Relaxed structures: R-3m KDyS2(0001) on I-42d CuGaSe2(101)

8 cells of KDyS2(0001) on 3 of CuGaSe2(101), with [1-100] along [11-1]; the film is strained by −2.4% and −4.9% in the plane and +2.6% along its normal. The learned potential PET-MAD placed the film on the substrate, for up to three pairs of terminations. DFT then relaxed up to 6 Å on each side of the interface, with the rest of the substrate held and the rest of the film rigid, and the same atoms of each slab alone.

The interface (30 Cu, 24 Dy, 30 Ga, 24 K, 48 S and 60 Se atoms), relaxed in r2SCAN+rVV10:
216
Lattice="-2.7971 6.1885 0 -13.9858 -6.1885 0 0 0 61.44" pbc="T T F"
Se -12.968 1.667 6.643
Se -7.374 1.667 6.643
Se -1.78 1.667 6.643
Cu -14.066 -5.806 7.333
Cu -11.269 0.382 7.333
Cu -5.675 0.382 7.333
Cu -14.308 -3.24 7.929
Cu -8.714 -3.24 7.929
Cu -5.917 2.949 7.929
Se -15.28 -0.962 8.226
Se -9.686 -0.962 8.226
Se -4.092 -0.962 8.226
Ga -13.901 1.01 8.735
Ga -8.307 1.01 8.735
Ga -2.712 1.01 8.735
Se -12.566 -3.348 9.479
Se -9.768 2.841 9.479
Se -4.174 2.84 9.479
Ga -11.184 -1.436 10.076
Ga -5.59 -1.436 10.076
Ga -2.793 4.752 10.076
Se -12.591 0.419 10.714
Se -6.996 0.419 10.714
Se -1.402 0.419 10.714
Cu -13.991 -3.923 11.318
Cu -11.194 2.265 11.318
Cu -5.6 2.265 11.318
Se -15.363 -2.063 11.941
Se -9.768 -2.063 11.941
Se -6.971 4.126 11.941
Cu -13.986 -0.2 12.565
Cu -8.392 -0.199 12.565
Cu -2.797 -0.199 12.565
Se -12.587 -4.535 13.17
Se -9.79 1.654 13.17
Se -4.196 1.654 13.17
Ga -11.189 -2.662 13.813
Ga -8.392 3.527 13.813
Ga -2.797 3.527 13.813
Se -12.609 -0.798 14.437
Se -7.015 -0.798 14.437
Se -4.217 5.39 14.437
Ga -13.986 -5.124 15.06
Ga -11.189 1.065 15.06
Ga -5.594 1.065 15.06
Se -9.79 -3.251 15.704
Se -6.993 2.938 15.704
Se -1.399 2.938 15.704
Cu -13.986 -1.397 16.308
Cu -8.392 -1.397 16.308
Cu -5.594 4.791 16.308
Se -15.363 0.466 16.932
Se -9.768 0.466 16.932
Se -4.174 0.466 16.932
Cu -11.189 -3.859 17.555
Cu -8.392 2.329 17.555
Cu -2.797 2.329 17.555
Se -12.587 -2.006 18.16
Se -6.993 -2.006 18.16
Se -4.196 4.183 18.16
Ga -11.189 -0.133 18.803
Ga -5.594 -0.133 18.803
Ga -2.797 6.055 18.803
Se -12.609 1.73 19.427
Se -7.014 1.73 19.427
Se -1.42 1.73 19.427
Ga -13.986 -2.595 20.051
Ga -8.392 -2.595 20.051
Ga -5.594 3.593 20.051
Se -15.384 -0.722 20.694
Se -9.79 -0.722 20.694
Se -4.196 -0.722 20.694
Cu -13.986 1.131 21.298
Cu -8.392 1.131 21.298
Cu -2.797 1.131 21.298
Se -12.566 -3.194 21.922
Se -9.768 2.994 21.922
Se -4.174 2.994 21.922
Cu -11.189 -1.331 22.546
Cu -5.594 -1.331 22.546
Cu -2.797 4.858 22.546
Se -12.587 0.523 23.15
Se -6.993 0.523 23.15
Se -1.399 0.523 23.15
Ga -13.986 -3.793 23.793
Ga -11.189 2.396 23.793
Ga -5.594 2.396 23.793
Se -15.406 -1.93 24.417
Se -9.812 -1.93 24.417
Se -7.014 4.259 24.417
Ga -13.986 -0.066 25.041
Ga -8.392 -0.066 25.041
Ga -2.797 -0.066 25.041
Se -12.563 -4.37 25.683
Se -9.787 1.79 25.671
Se -4.181 1.801 25.679
Cu -2.815 3.679 26.296
Cu -11.203 -2.495 26.395
Cu -8.414 3.647 26.376
Se -7.001 -0.645 26.927
Se -4.138 5.589 26.898
Se -12.565 -0.581 26.955
Cu -5.442 1.068 27.592
Cu -13.808 -4.984 27.658
Cu -10.971 1.222 27.694
Se -15.276 -3.12 28.035
Se -6.843 2.968 28.035
Se -9.661 -3.132 28.117
Ga -2.813 -1.239 28.716
Ga -13.978 -1.163 28.875
Ga -8.4 -1.159 28.886
Ga -9.051 2.676 28.969
Ga -11.779 -3.495 29.17
Ga -3.164 2.53 29.348
Se -4.255 0.472 29.585
Se -15.475 0.523 29.668
Se -9.864 0.519 29.701
Se -6.838 -1.828 30.525
Se -4.24 4.216 30.519
Se -12.651 -1.915 30.674
K -6.587 3.947 32.948
K -13.525 0.8 32.964
K -10.04 2.248 32.985
K -2.983 5.619 33.045
S -11.67 -3.34 34.969
S -8.17 -1.8 34.956
S -14.803 -0.994 34.992
S -4.674 -0.223 34.973
S -11.329 0.516 34.978
S -1.184 1.349 35.01
S -7.819 2.085 34.958
S -4.325 3.667 34.955
Dy -12.952 -5.129 36.528
Dy -9.452 -3.599 36.499
Dy -5.961 -2.044 36.49
Dy -12.59 -1.306 36.495
Dy -2.472 -0.486 36.507
Dy -9.087 0.24 36.47
Dy -5.597 1.812 36.464
Dy -2.117 3.366 36.494
S -6.885 0.003 38.042
S -10.023 2.296 38.045
S -13.889 -3.088 38.069
S -10.376 -1.554 38.052
S -13.519 0.756 38.063
S -3.403 1.558 38.057
S -6.537 3.854 38.05
S -3.045 5.41 38.069
K -11.662 -3.385 40.23
K -8.166 -1.837 40.23
K -14.809 -1.064 40.23
K -4.67 -0.29 40.23
K -11.313 0.483 40.23
K -1.173 1.257 40.23
K -7.816 2.03 40.23
K -4.32 3.578 40.23
S -12.945 -5.181 42.421
S -9.449 -3.634 42.421
S -5.953 -2.087 42.421
S -12.596 -1.313 42.421
S -2.456 -0.54 42.421
S -9.099 0.234 42.421
S -5.603 1.781 42.421
S -2.107 3.328 42.421
Dy -13.878 -3.127 43.962
Dy -10.381 -1.579 43.962
Dy -6.885 -0.032 43.962
Dy -13.528 0.741 43.962
Dy -3.389 1.515 43.962
Dy -10.032 2.288 43.962
Dy -6.535 3.835 43.962
Dy -3.039 5.383 43.962
S -11.662 -3.394 45.503
S -8.166 -1.847 45.503
S -14.809 -1.073 45.503
S -4.669 -0.299 45.503
S -11.313 0.474 45.503
S -1.173 1.248 45.503
S -7.816 2.021 45.503
S -4.32 3.568 45.503
K -12.944 -5.189 47.693
K -9.448 -3.642 47.693
K -5.952 -2.095 47.693
K -12.595 -1.322 47.693
K -2.455 -0.548 47.693
K -9.098 0.225 47.693
K -5.602 1.772 47.693
K -2.105 3.32 47.693
S -13.869 -3.155 49.85
S -10.373 -1.608 49.85
S -6.877 -0.061 49.85
S -3.38 1.486 49.85
S -13.531 0.736 49.855
S -10.035 2.283 49.855
S -6.538 3.83 49.855
S -3.042 5.377 49.855
Dy -11.664 -3.397 51.418
Dy -8.168 -1.85 51.418
Dy -14.799 -1.106 51.389
Dy -4.671 -0.303 51.418
Dy -11.303 0.441 51.389
Dy -1.175 1.244 51.418
Dy -7.806 1.988 51.389
Dy -4.31 3.535 51.389
S -12.59 -1.374 52.935
S -9.094 0.173 52.935
S -5.597 1.72 52.935
S -2.101 3.267 52.935
S -12.941 -5.231 52.957
S -9.445 -3.684 52.957
S -5.948 -2.137 52.957
S -2.452 -0.59 52.957
K -13.511 0.648 54.844
K -10.015 2.195 54.844
K -6.518 3.743 54.844
K -3.022 5.29 54.844

The strained slab of R-3m KDyS2(0001) alone (24 Dy, 24 K and 48 S atoms), relaxed in r2SCAN+rVV10:
96
Lattice="-2.7971 6.1885 0 -13.9858 -6.1885 0 0 0 35.84" pbc="T T F"
K -13.552 0.839 7.067
K -10.054 2.386 7.067
K -6.558 3.934 7.067
K -3.062 5.479 7.067
S -11.68 -3.321 8.929
S -8.184 -1.774 8.929
S -14.821 -1.015 8.916
S -4.687 -0.227 8.93
S -11.325 0.532 8.915
S -1.191 1.32 8.929
S -7.828 2.08 8.916
S -4.332 3.626 8.916
Dy -12.965 -5.134 10.479
Dy -9.468 -3.587 10.479
Dy -5.972 -2.04 10.48
Dy -12.6 -1.301 10.456
Dy -2.475 -0.492 10.48
Dy -9.104 0.246 10.455
Dy -5.607 1.793 10.456
Dy -2.111 3.341 10.456
S -13.893 -3.094 12.01
S -10.396 -1.547 12.01
S -6.9 0.001 12.01
S -13.534 0.755 12.006
S -3.404 1.548 12.01
S -10.038 2.301 12.006
S -6.541 3.849 12.007
S -3.045 5.396 12.007
K -11.672 -3.384 14.19
K -8.176 -1.837 14.19
K -14.819 -1.064 14.19
K -4.679 -0.29 14.19
K -11.322 0.483 14.19
K -1.183 1.257 14.19
K -7.826 2.03 14.19
K -4.33 3.578 14.19
S -12.955 -5.181 16.381
S -9.459 -3.634 16.381
S -5.962 -2.087 16.381
S -12.606 -1.313 16.381
S -2.466 -0.54 16.381
S -9.109 0.234 16.381
S -5.613 1.781 16.381
S -2.116 3.328 16.381
Dy -13.887 -3.127 17.922
Dy -10.391 -1.579 17.922
Dy -6.895 -0.032 17.922
Dy -13.538 0.741 17.922
Dy -3.398 1.515 17.922
Dy -10.042 2.288 17.922
Dy -6.545 3.836 17.922
Dy -3.049 5.383 17.922
S -11.672 -3.394 19.463
S -8.175 -1.847 19.463
S -14.819 -1.073 19.463
S -4.679 -0.299 19.463
S -11.322 0.474 19.463
S -1.183 1.248 19.463
S -7.826 2.021 19.463
S -4.329 3.568 19.463
K -12.954 -5.189 21.652
K -9.458 -3.642 21.652
K -5.961 -2.095 21.652
K -12.604 -1.322 21.652
K -2.465 -0.548 21.652
K -9.108 0.226 21.652
K -5.612 1.773 21.652
K -2.115 3.32 21.652
S -13.879 -3.155 23.81
S -10.383 -1.608 23.81
S -6.886 -0.061 23.81
S -13.541 0.736 23.814
S -3.39 1.486 23.81
S -10.044 2.283 23.814
S -6.548 3.83 23.814
S -3.052 5.377 23.814
Dy -14.809 -1.106 25.349
Dy -11.313 0.441 25.349
Dy -7.816 1.988 25.349
Dy -4.32 3.535 25.349
Dy -11.674 -3.397 25.378
Dy -8.177 -1.85 25.378
Dy -4.681 -0.303 25.378
Dy -1.184 1.244 25.378
S -12.951 -5.231 26.917
S -9.454 -3.684 26.917
S -5.958 -2.137 26.917
S -12.6 -1.374 26.895
S -2.461 -0.59 26.917
S -9.103 0.173 26.895
S -5.607 1.72 26.895
S -2.11 3.268 26.895
K -13.521 0.648 28.803
K -10.025 2.196 28.803
K -6.528 3.743 28.803
K -3.032 5.29 28.803

The interface (30 Cu, 24 Dy, 30 Ga, 24 K, 48 S and 60 Se atoms), relaxed in r2SCAN+rVV10:
216
Lattice="-2.7971 6.1885 0 -13.9858 -6.1885 0 0 0 61.44" pbc="T T F"
Se -15.368 -0.883 6.692
Se -9.774 -0.883 6.692
Se -4.179 -0.883 6.692
Se -12.672 -3.274 7.704
Se -9.874 2.914 7.704
Se -4.28 2.914 7.704
Ga -14.379 0.838 7.881
Ga -8.784 0.838 7.881
Ga -3.19 0.838 7.881
Ga -11.201 -1.532 8.477
Ga -5.606 -1.532 8.477
Ga -2.809 4.657 8.477
Se -12.502 0.423 9.256
Se -6.907 0.423 9.256
Se -1.313 0.423 9.256
Cu -13.873 -3.852 9.697
Cu -11.076 2.336 9.697
Cu -5.482 2.336 9.697
Se -15.382 -2.083 10.394
Se -9.787 -2.083 10.394
Se -6.99 4.105 10.394
Cu -14.018 -0.21 11.01
Cu -8.424 -0.21 11.01
Cu -2.829 -0.21 11.01
Se -12.592 -4.522 11.628
Se -9.795 1.666 11.628
Se -4.201 1.666 11.628
Ga -11.189 -2.662 12.269
Ga -8.392 3.527 12.269
Ga -2.797 3.527 12.269
Se -12.609 -0.798 12.893
Se -7.015 -0.798 12.893
Se -4.217 5.39 12.893
Ga -13.986 -5.124 13.517
Ga -11.189 1.065 13.517
Ga -5.594 1.065 13.517
Se -9.79 -3.251 14.159
Se -6.993 2.938 14.159
Se -1.399 2.938 14.159
Cu -13.986 -1.397 14.764
Cu -8.392 -1.397 14.764
Cu -5.594 4.791 14.764
Se -15.363 0.466 15.388
Se -9.768 0.466 15.388
Se -4.174 0.466 15.388
Cu -11.189 -3.859 16.012
Cu -8.392 2.329 16.012
Cu -2.797 2.329 16.012
Se -12.587 -2.006 16.616
Se -6.993 -2.006 16.616
Se -4.196 4.183 16.616
Ga -11.189 -0.133 17.259
Ga -5.594 -0.133 17.259
Ga -2.797 6.055 17.259
Se -12.609 1.73 17.883
Se -7.014 1.73 17.883
Se -1.42 1.73 17.883
Ga -13.986 -2.595 18.507
Ga -8.392 -2.595 18.507
Ga -5.594 3.593 18.507
Se -15.384 -0.722 19.15
Se -9.79 -0.722 19.15
Se -4.196 -0.722 19.15
Cu -13.986 1.131 19.754
Cu -8.392 1.131 19.754
Cu -2.797 1.131 19.754
Se -12.566 -3.194 20.378
Se -9.768 2.994 20.378
Se -4.174 2.994 20.378
Cu -11.189 -1.331 21.002
Cu -5.594 -1.331 21.002
Cu -2.797 4.858 21.002
Se -12.587 0.523 21.606
Se -6.993 0.523 21.606
Se -1.399 0.523 21.606
Ga -13.986 -3.793 22.249
Ga -11.189 2.396 22.249
Ga -5.594 2.396 22.249
Se -15.406 -1.93 22.873
Se -9.812 -1.93 22.873
Se -7.014 4.259 22.873
Ga -13.986 -0.066 23.497
Ga -8.392 -0.066 23.497
Ga -2.797 -0.066 23.497
Se -12.587 -4.382 24.14
Se -9.79 1.806 24.14
Se -4.196 1.806 24.14
Cu -11.189 -2.529 24.745
Cu -8.392 3.66 24.745
Cu -2.797 3.66 24.745
Se -12.566 -0.665 25.368
Se -6.971 -0.665 25.368
Se -4.174 5.523 25.368
Cu -13.958 -5.018 25.997
Cu -11.185 1.198 25.993
Cu -5.617 1.204 25.963
Se -9.784 -3.139 26.606
Se -7.014 3.04 26.6
Se -1.377 3.03 26.559
Ga -13.958 -1.298 27.234
Ga -8.395 -1.266 27.234
Ga -5.616 4.908 27.211
Se -15.305 0.634 27.835
Se -4.251 0.603 27.83
Se -9.79 0.642 27.873
Ga -2.772 2.437 28.44
Ga -11.022 -3.749 28.617
Ga -8.317 2.477 28.58
Se -12.465 -1.806 29.134
Se -6.923 -1.75 29.146
Se -4.094 4.393 29.068
Cu -0.265 0.387 29.312
Cu -11.493 0.48 29.444
Cu -5.96 0.551 29.427
Cu -14.063 -3.239 29.854
Cu -8.448 -3.122 30.12
Cu -5.658 3.16 30.116
Se -1.815 1.665 30.482
Se -7.383 1.887 30.716
Se -10.145 -4.442 30.752
K -11.114 -1.841 32.958
K -7.549 -0.496 32.954
K -4.093 1.23 32.966
K -14.558 -3.278 33.118
S -8.881 -2.183 34.917
S -5.356 -0.621 34.909
S -12.028 0.17 34.936
S -1.871 0.965 34.942
S -8.51 1.685 34.881
S -5.013 3.273 34.922
S -12.351 -3.681 34.966
S -15.522 -1.33 34.999
Dy -6.635 -2.463 36.417
Dy -3.144 -0.89 36.438
Dy -9.796 -0.101 36.446
Dy -6.307 1.446 36.437
Dy -13.648 -5.507 36.483
Dy -10.138 -3.991 36.464
Dy -13.298 -1.624 36.507
Dy -2.821 3.014 36.486
S -14.582 -3.463 38.041
S -11.061 -1.926 38.023
S -7.569 -0.403 37.985
S -14.229 0.417 38.043
S -4.093 1.157 38.007
S -10.714 1.941 38.004
S -7.235 3.486 37.992
S -3.753 5.054 38.029
K -12.357 -3.755 40.191
K -8.861 -2.208 40.191
K -15.504 -1.435 40.191
K -5.364 -0.661 40.191
K -12.008 0.113 40.191
K -1.868 0.886 40.191
K -8.511 1.66 40.191
K -5.015 3.207 40.191
S -13.64 -5.552 42.382
S -10.144 -4.005 42.382
S -6.647 -2.457 42.382
S -13.291 -1.684 42.382
S -3.151 -0.91 42.382
S -9.794 -0.137 42.382
S -6.298 1.41 42.382
S -2.801 2.957 42.382
Dy -14.573 -3.497 43.923
Dy -11.076 -1.95 43.923
Dy -7.58 -0.403 43.923
Dy -14.223 0.371 43.923
Dy -4.083 1.144 43.923
Dy -10.727 1.918 43.923
Dy -7.23 3.465 43.923
Dy -3.734 5.012 43.923
S -12.357 -3.764 45.464
S -8.861 -2.217 45.464
S -15.504 -1.444 45.464
S -5.364 -0.67 45.464
S -12.007 0.103 45.464
S -1.868 0.877 45.464
S -8.511 1.651 45.464
S -5.014 3.198 45.464
K -13.639 -5.56 47.653
K -10.143 -4.013 47.653
K -6.646 -2.466 47.653
K -13.29 -1.692 47.653
K -3.15 -0.919 47.653
K -9.793 -0.145 47.653
K -6.297 1.402 47.653
K -2.8 2.949 47.653
S -14.576 -3.503 49.815
S -11.079 -1.956 49.815
S -7.583 -0.409 49.815
S -14.214 0.342 49.811
S -4.086 1.138 49.815
S -10.718 1.889 49.811
S -7.222 3.436 49.811
S -3.725 4.983 49.811
Dy -12.347 -3.798 51.35
Dy -8.851 -2.251 51.35
Dy -15.506 -1.447 51.379
Dy -5.354 -0.703 51.35
Dy -12.009 0.1 51.379
Dy -1.858 0.844 51.35
Dy -8.513 1.647 51.379
Dy -5.016 3.194 51.379
S -13.634 -5.612 52.896
S -10.138 -4.065 52.896
S -6.641 -2.518 52.896
S -13.286 -1.734 52.918
S -3.145 -0.971 52.896
S -9.79 -0.187 52.918
S -6.293 1.36 52.918
S -2.797 2.907 52.918
K -14.556 -3.59 54.804
K -11.059 -2.043 54.804
K -7.563 -0.496 54.804
K -4.066 1.051 54.804
